Relaxed structures: Y2TeS

Films of Y2TeS with (11-20) faces were cut to different thicknesses. Each has the bulk's composition, and bare surfaces. Indices refer to the conventional cell of the ordered crystal (P63/mmc). The in-plane lattice was held at the bulk's, and all atoms relaxed.

The (11-20) surface of Y2TeS (P63/mmc), 4.0 Å film, relaxed in r2SCAN:
16
Lattice="13.985 0 0 0 7.0257 0 0 0 14.9928" pbc="T T F"
Te 10.489 0.156 5.766
Te 3.496 6.869 5.766
S 0 3.513 6.585
S 6.992 3.513 6.585
Y 1.746 1.697 7.397
Y 5.246 1.697 7.397
Y 8.739 5.329 7.397
Y 12.239 5.329 7.397
Y 8.739 1.816 7.596
Y 12.239 1.816 7.596
Y 1.746 5.21 7.596
Y 5.246 5.21 7.596
S 0 0 8.408
S 6.992 0 8.408
Te 3.496 3.357 9.227
Te 10.489 3.669 9.227

The (11-20) surface of Y2TeS (P63/mmc), 4.0 Å film, relaxed in PBEsol:
16
Lattice="13.8974 0 0 0 6.903 0 0 0 14.9928" pbc="T T F"
Te 10.423 0.296 5.784
Te 3.474 6.607 5.784
S 0 3.451 6.59
S 6.949 3.451 6.59
Y 1.733 1.614 7.311
Y 5.216 1.614 7.311
Y 8.682 5.289 7.311
Y 12.165 5.289 7.311
Y 8.682 1.837 7.682
Y 12.165 1.837 7.682
Y 1.733 5.066 7.682
Y 5.216 5.066 7.682
S 0 0 8.402
S 6.949 0 8.402
Te 3.474 3.155 9.208
Te 10.423 3.748 9.208

The (11-20) surface of Y2TeS (P63/mmc), 6.0 Å film, relaxed in r2SCAN:
24
Lattice="13.985 0 0 0 7.0257 0 0 0 16.9856" pbc="T T F"
Te 10.489 0.967 6.154
Te 3.496 6.059 6.154
S 0 3.513 6.553
S 6.992 3.513 6.553
Y 1.42 1.244 6.698
Y 5.572 1.244 6.698
Y 8.413 5.782 6.698
Y 12.565 5.782 6.698
S 0 0 8.493
S 6.992 0 8.493
Y 8.543 2.155 8.493
Y 12.434 2.155 8.493
Te 3.496 2.456 8.493
Te 10.489 4.57 8.493
Y 1.551 4.871 8.493
Y 5.442 4.871 8.493
Y 1.42 1.244 10.287
Y 5.572 1.244 10.287
Y 8.413 5.782 10.287
Y 12.565 5.782 10.287
S 0 3.513 10.432
S 6.992 3.513 10.432
Te 10.489 0.967 10.831
Te 3.496 6.059 10.831

The (11-20) surface of Y2TeS (P63/mmc), 6.0 Å film, relaxed in PBEsol:
24
Lattice="13.8974 0 0 0 6.903 0 0 0 16.9856" pbc="T T F"
Te 10.423 0.98 6.203
Te 3.474 5.923 6.203
S 0 3.451 6.557
S 6.949 3.451 6.557
Y 1.417 1.218 6.714
Y 5.532 1.218 6.714
Y 8.366 5.685 6.714
Y 12.48 5.685 6.714
S 0 0 8.493
S 6.949 0 8.493
Y 8.484 2.141 8.493
Y 12.362 2.141 8.493
Te 3.474 2.392 8.493
Te 10.423 4.511 8.493
Y 1.535 4.762 8.493
Y 5.414 4.762 8.493
Y 1.417 1.218 10.272
Y 5.532 1.218 10.272
Y 8.366 5.685 10.272
Y 12.48 5.685 10.272
S 0 3.451 10.428
S 6.949 3.451 10.428
Te 10.423 0.98 10.783
Te 3.474 5.923 10.783

The (11-20) surface of Y2TeS (P63/mmc), 8.0 Å film, relaxed in r2SCAN:
32
Lattice="13.985 0 0 0 7.0257 0 0 0 18.9783" pbc="T T F"
Te 10.489 0.99 6.16
Te 3.496 6.036 6.16
S 0 3.513 6.444
S 6.992 3.513 6.444
Y 1.389 1.182 6.681
Y 5.603 1.182 6.681
Y 8.382 5.843 6.681
Y 12.596 5.843 6.681
Y 8.48 2.281 8.428
Y 12.498 2.281 8.428
Y 1.487 4.745 8.428
Y 5.505 4.745 8.428
Te 3.496 2.383 8.481
Te 10.489 4.642 8.481
S 0 0 8.609
S 6.992 0 8.609
S 0 3.513 10.369
S 6.992 3.513 10.369
Te 10.489 1.129 10.497
Te 3.496 5.896 10.497
Y 1.487 1.232 10.55
Y 5.505 1.232 10.55
Y 8.48 5.794 10.55
Y 12.498 5.794 10.55
Y 8.382 2.33 12.298
Y 12.596 2.33 12.298
Y 1.389 4.695 12.298
Y 5.603 4.695 12.298
S 0 0 12.534
S 6.992 0 12.534
Te 3.496 2.523 12.818
Te 10.489 4.503 12.818

The (11-20) surface of Y2TeS (P63/mmc), 8.0 Å film, relaxed in PBEsol:
32
Lattice="13.8974 0 0 0 6.903 0 0 0 18.9783" pbc="T T F"
Te 10.423 0.979 6.224
Te 3.474 5.924 6.224
S 0 3.451 6.472
S 6.949 3.451 6.472
Y 1.415 1.193 6.767
Y 5.533 1.193 6.767
Y 8.364 5.71 6.767
Y 12.482 5.71 6.767
Y 8.423 2.24 8.439
Y 12.423 2.24 8.439
Y 1.475 4.663 8.439
Y 5.474 4.663 8.439
Te 3.474 2.368 8.53
Te 10.423 4.535 8.53
S 0 0 8.617
S 6.949 0 8.617
Te 10.423 1.084 10.448
S 0 3.451 10.362
S 6.949 3.451 10.362
Te 3.474 5.819 10.448
Y 1.475 1.212 10.539
Y 5.474 1.212 10.539
Y 8.423 5.691 10.539
Y 12.423 5.691 10.539
Y 8.364 2.259 12.211
Y 12.482 2.259 12.211
Y 1.415 4.644 12.211
Y 5.533 4.644 12.211
S 0 0 12.507
S 6.949 0 12.507
Te 3.474 2.472 12.754
Te 10.423 4.431 12.754

The (11-20) surface of Y2TeS (P63/mmc), 10.0 Å film, relaxed in r2SCAN:
40
Lattice="13.985 0 0 0 7.0257 0 0 0 20.9711" pbc="T T F"
Te 10.489 0.998 6.138
Te 3.496 6.028 6.138
S 0 3.513 6.467
S 6.992 3.513 6.467
Y 1.42 1.212 6.68
Y 5.572 1.212 6.68
Y 8.413 5.813 6.68
Y 12.565 5.813 6.68
Y 8.513 2.212 8.344
Y 12.465 2.212 8.344
Y 1.52 4.813 8.344
Y 5.472 4.813 8.344
S 0 0 8.537
S 6.992 0 8.537
Te 3.496 2.412 8.458
Te 10.489 4.614 8.458
Te 10.489 1.12 10.486
Y 1.434 1.17 10.486
Y 5.559 1.17 10.486
S 0 3.513 10.486
S 6.992 3.513 10.486
Te 3.496 5.906 10.486
Y 8.426 5.856 10.486
Y 12.551 5.856 10.486
S 0 0 12.434
S 6.992 0 12.434
Te 3.496 2.412 12.513
Te 10.489 4.614 12.513
Y 8.513 2.212 12.627
Y 12.465 2.212 12.627
Y 1.52 4.813 12.627
Y 5.472 4.813 12.627
Y 1.42 1.212 14.291
Y 5.572 1.212 14.291
Y 8.413 5.813 14.291
Y 12.565 5.813 14.291
S 0 3.513 14.504
S 6.992 3.513 14.504
Te 10.489 0.998 14.833
Te 3.496 6.028 14.833

The (11-20) surface of Y2TeS (P63/mmc), 10.0 Å film, relaxed in PBEsol:
40
Lattice="13.8974 0 0 0 6.903 0 0 0 20.9711" pbc="T T F"
Te 10.423 0.995 6.234
Te 3.474 5.908 6.234
S 0 3.451 6.508
S 6.949 3.451 6.508
Y 1.437 1.21 6.752
Y 5.512 1.21 6.752
Y 8.385 5.693 6.752
Y 12.461 5.693 6.752
Y 8.443 2.198 8.411
Y 12.403 2.198 8.411
Y 1.494 4.705 8.411
Y 5.455 4.705 8.411
S 0 0 8.55
S 6.949 0 8.55
Te 3.474 2.37 8.526
Te 10.423 4.533 8.526
Te 10.423 1.102 10.486
Y 1.421 1.151 10.486
Y 5.528 1.151 10.486
S 0 3.451 10.486
S 6.949 3.451 10.486
Te 3.474 5.801 10.486
Y 8.37 5.752 10.486
Y 12.476 5.752 10.486
S 0 0 12.422
S 6.949 0 12.422
Te 3.474 2.37 12.445
Te 10.423 4.533 12.445
Y 8.443 2.198 12.56
Y 12.403 2.198 12.56
Y 1.494 4.705 12.56
Y 5.455 4.705 12.56
Y 1.437 1.21 14.219
Y 5.512 1.21 14.219
Y 8.385 5.693 14.219
Y 12.461 5.693 14.219
S 0 3.451 14.463
S 6.949 3.451 14.463
Te 10.423 0.995 14.737
Te 3.474 5.908 14.737
